Relaxed structures: CuPd(110) on MoN(10−10) (δ-MoN structure)

The metal film is strained to fit the substrate, and the learned potential PET-MAD placed it. DFT then relaxed the substrate's upper half and the film's two nearest planes, with the rest of the film rigid.

The strained film alone (32 Cu and 32 Pd atoms), relaxed in r2SCAN+rVV10:
64
Lattice="-5.7234 0 0 0 -16.8895 0 0 0 28.0603" pbc="T T F"
Cu -4.827 -15.521 16.072
Cu -1.891 -15.523 16.069
Pd -3.362 -13.443 16.093
Pd -0.503 -13.382 16.09
Cu -4.742 -11.296 16.065
Cu -1.982 -11.298 16.063
Pd -0.502 -9.219 16.088
Pd -3.365 -9.15 16.091
Cu -4.846 -7.073 16.07
Cu -1.884 -7.074 16.068
Pd -3.365 -4.996 16.091
Pd -0.502 -4.929 16.084
Cu -4.747 -2.852 16.065
Cu -1.98 -2.85 16.064
Pd -0.506 -0.766 16.091
Pd -3.365 -0.71 16.087
Pd -3.362 -15.532 18.19
Pd -0.503 -15.537 18.21
Cu -4.798 -13.425 18.195
Cu -1.933 -13.424 18.196
Pd -3.366 -11.313 18.212
Pd -0.504 -11.311 18.179
Cu -4.794 -9.202 18.191
Cu -1.937 -9.203 18.193
Pd -3.366 -7.088 18.183
Pd -0.505 -7.094 18.214
Cu -4.799 -4.979 18.192
Cu -1.932 -4.978 18.194
Pd -3.367 -2.87 18.21
Pd -0.504 -2.865 18.179
Cu -4.794 -0.756 18.19
Cu -1.938 -0.756 18.192
Cu -4.798 -15.555 20.331
Cu -1.936 -15.555 20.331
Pd -3.367 -13.443 20.331
Pd -0.505 -13.443 20.331
Cu -4.798 -11.332 20.331
Cu -1.936 -11.332 20.331
Pd -3.367 -9.221 20.331
Pd -0.505 -9.221 20.331
Cu -4.798 -7.11 20.331
Cu -1.936 -7.11 20.331
Pd -3.367 -4.999 20.331
Pd -0.505 -4.999 20.331
Cu -4.798 -2.887 20.331
Cu -1.936 -2.887 20.331
Pd -3.367 -0.776 20.331
Pd -0.505 -0.776 20.331
Pd -3.367 -15.555 22.428
Pd -0.505 -15.555 22.428
Cu -4.798 -13.443 22.428
Cu -1.936 -13.443 22.428
Pd -3.367 -11.332 22.428
Pd -0.505 -11.332 22.428
Cu -4.798 -9.221 22.428
Cu -1.936 -9.221 22.428
Pd -3.367 -7.11 22.428
Pd -0.505 -7.11 22.428
Cu -4.798 -4.999 22.428
Cu -1.936 -4.999 22.428
Pd -3.367 -2.887 22.428
Pd -0.505 -2.887 22.428
Cu -4.798 -0.776 22.428
Cu -1.936 -0.776 22.428

The substrate's slab alone (48 Mo and 48 N atoms), relaxed in r2SCAN+rVV10:
96
Lattice="-5.7234 0 0 0 -16.8895 0 0 0 28.0603" pbc="T T F"
N -1.424 -12.694 5.5
N -1.424 -7.064 5.5
N -1.424 -1.434 5.5
N -1.422 -15.506 5.604
N -4.287 -12.704 5.59
N -1.422 -9.876 5.604
N -4.287 -7.074 5.59
N -1.422 -4.247 5.604
N -4.287 -1.444 5.59
Mo -2.812 -14.065 6.243
Mo -2.816 -11.312 6.24
Mo -0.028 -11.317 6.238
Mo -2.812 -8.435 6.243
Mo -2.816 -5.682 6.24
Mo -0.028 -5.687 6.238
Mo -2.812 -2.805 6.243
Mo -2.816 -0.052 6.24
Mo -0.028 -0.058 6.238
Mo -0.038 -14.067 6.262
Mo -0.038 -8.437 6.262
Mo -0.038 -2.807 6.262
N -4.288 -15.499 6.772
N -4.288 -9.869 6.772
N -4.288 -4.239 6.772
N -2.849 -12.728 7.829
N -0.004 -12.642 7.83
N -2.849 -7.098 7.829
N -0.004 -7.012 7.83
N -2.849 -1.468 7.829
N -0.004 -1.382 7.83
Mo -4.236 -16.881 8.526
Mo -4.334 -14.107 8.55
Mo -4.236 -11.251 8.526
Mo -4.334 -8.477 8.55
Mo -4.236 -5.621 8.526
Mo -4.334 -2.847 8.55
Mo -1.493 -16.869 8.553
Mo -1.375 -14.097 8.59
Mo -1.493 -11.239 8.553
Mo -1.375 -8.467 8.59
Mo -1.493 -5.609 8.553
Mo -1.375 -2.837 8.59
N 0 -15.614 9.42
N -2.862 -15.436 9.421
N 0 -9.984 9.42
N -2.862 -9.806 9.421
N 0 -4.354 9.42
N -2.862 -4.176 9.421
N -4.285 -12.657 10.232
N -4.285 -7.027 10.232
N -4.285 -1.398 10.232
N -1.431 -12.653 10.268
N -1.431 -7.023 10.268
N -1.431 -1.393 10.268
Mo -5.707 -14.086 11.071
Mo -2.871 -14.057 11.129
Mo -5.713 -11.316 11.134
Mo -5.707 -8.456 11.071
Mo -2.871 -8.428 11.129
Mo -5.713 -5.686 11.134
Mo -5.707 -2.826 11.071
Mo -2.871 -2.798 11.129
Mo -5.713 -0.057 11.134
Mo -2.869 -11.289 11.152
Mo -2.869 -5.659 11.152
Mo -2.869 -0.029 11.152
N -4.3 -15.484 11.844
N -1.423 -15.484 11.837
N -4.3 -9.854 11.844
N -1.423 -9.854 11.837
N -4.3 -4.224 11.844
N -1.423 -4.224 11.837
N -2.861 -12.654 12.909
N -2.861 -7.024 12.909
N -2.861 -1.394 12.909
Mo -4.338 -16.846 13.437
Mo -1.387 -16.842 13.434
Mo -4.332 -14.093 13.42
Mo -1.392 -14.099 13.409
Mo -4.338 -11.216 13.437
Mo -1.387 -11.212 13.434
Mo -4.332 -8.463 13.42
Mo -1.392 -8.469 13.409
Mo -4.338 -5.587 13.437
Mo -1.387 -5.582 13.434
Mo -4.332 -2.833 13.42
Mo -1.392 -2.839 13.409
N -2.859 -15.441 14.081
N -0.002 -12.661 14.062
N -2.859 -9.811 14.081
N -0.002 -7.031 14.062
N -2.859 -4.181 14.081
N -0.002 -1.401 14.062
N -0.002 -15.471 14.173
N -0.002 -9.841 14.173
N -0.002 -4.211 14.173

The strained film alone (32 Cu and 32 Pd atoms), relaxed in r2SCAN+rVV10:
64
Lattice="-5.7234 0 0 0 -16.8895 0 0 0 28.0603" pbc="T T F"
Cu -4.544 -15.791 16.328
Cu -1.682 -15.791 16.328
Pd -3.113 -13.68 16.347
Pd -0.251 -13.68 16.347
Cu -4.544 -11.569 16.328
Cu -1.682 -11.569 16.328
Pd -3.113 -9.458 16.347
Pd -0.251 -9.458 16.347
Cu -4.544 -7.347 16.328
Cu -1.682 -7.347 16.328
Pd -3.113 -5.235 16.347
Pd -0.251 -5.235 16.347
Cu -4.544 -3.124 16.328
Cu -1.682 -3.124 16.328
Pd -3.113 -1.013 16.347
Pd -0.251 -1.013 16.347
Pd -3.112 -15.793 18.478
Pd -0.251 -15.793 18.478
Cu -4.543 -13.682 18.471
Cu -1.682 -13.682 18.471
Pd -3.112 -11.571 18.478
Pd -0.251 -11.571 18.478
Cu -4.543 -9.46 18.471
Cu -1.682 -9.46 18.471
Pd -3.112 -7.349 18.478
Pd -0.251 -7.349 18.478
Cu -4.543 -5.237 18.471
Cu -1.682 -5.237 18.471
Pd -3.112 -3.126 18.478
Pd -0.251 -3.126 18.478
Cu -4.543 -1.015 18.471
Cu -1.682 -1.015 18.471
Cu -4.542 -15.793 20.625
Cu -1.681 -15.793 20.625
Pd -3.111 -13.682 20.625
Pd -0.25 -13.682 20.625
Cu -4.542 -11.571 20.625
Cu -1.681 -11.571 20.625
Pd -3.111 -9.459 20.625
Pd -0.25 -9.459 20.625
Cu -4.542 -7.348 20.625
Cu -1.681 -7.348 20.625
Pd -3.111 -5.237 20.625
Pd -0.25 -5.237 20.625
Cu -4.542 -3.126 20.625
Cu -1.681 -3.126 20.625
Pd -3.111 -1.015 20.625
Pd -0.25 -1.015 20.625
Pd -3.111 -15.793 22.722
Pd -0.25 -15.793 22.722
Cu -4.542 -13.682 22.722
Cu -1.681 -13.682 22.722
Pd -3.111 -11.571 22.722
Pd -0.25 -11.571 22.722
Cu -4.542 -9.459 22.722
Cu -1.681 -9.459 22.722
Pd -3.111 -7.348 22.722
Pd -0.25 -7.348 22.722
Cu -4.542 -5.237 22.722
Cu -1.681 -5.237 22.722
Pd -3.111 -3.126 22.722
Pd -0.25 -3.126 22.722
Cu -4.542 -1.015 22.722
Cu -1.681 -1.015 22.722
